Relaxed crystal structures

In3O3N (R3m), relaxed in r2SCAN:
{"group": "R3m", "cell": {"a": 3.539, "c": 27.16}, "sites": [["In", "3a", 0, 0, 0], ["In", "3a", 0, 0, 0.2207], ["In", "3a", 0, 0, 0.7837], ["N", "3a", 0, 0, 0.1397], ["O", "3a", 0, 0, 0.3014], ["O", "3a", 0, 0, 0.7056], ["O", "3a", 0, 0, 0.8947]]}

In3O3N (R-3m), relaxed in r2SCAN:
{"group": "R-3m", "cell": {"a": 6.438, "c": 16.04}, "sites": [["In", "3a", 0, 0, 0], ["In", "6c", 0, 0, 0.3643], ["In", "9d", 0.5, 0, 0.5], ["O", "18h", 0.1578, 0.8422, 0.0815], ["N", "6c", 0, 0, 0.2333]]}

MnIn2O4 (Fd-3m), relaxed in r2SCAN:
{"group": "Fd-3m", "origin": 2, "cell": {"a": 9.034}, "sites": [["Mn", "8a", 0.125, 0.125, 0.125], ["In", "16d", 0.5, 0.5, 0.5], ["O", "32e", 0.2584, 0.2584, 0.2584]]}

InO (Pnnm), relaxed in r2SCAN:
{"group": "Pnnm", "cell": {"a": 4.154, "b": 9.774, "c": 3.453}, "sites": [["In", "4g", 0.1338, 0.1287, 0], ["O", "4g", 0.899, 0.32, 0]]}
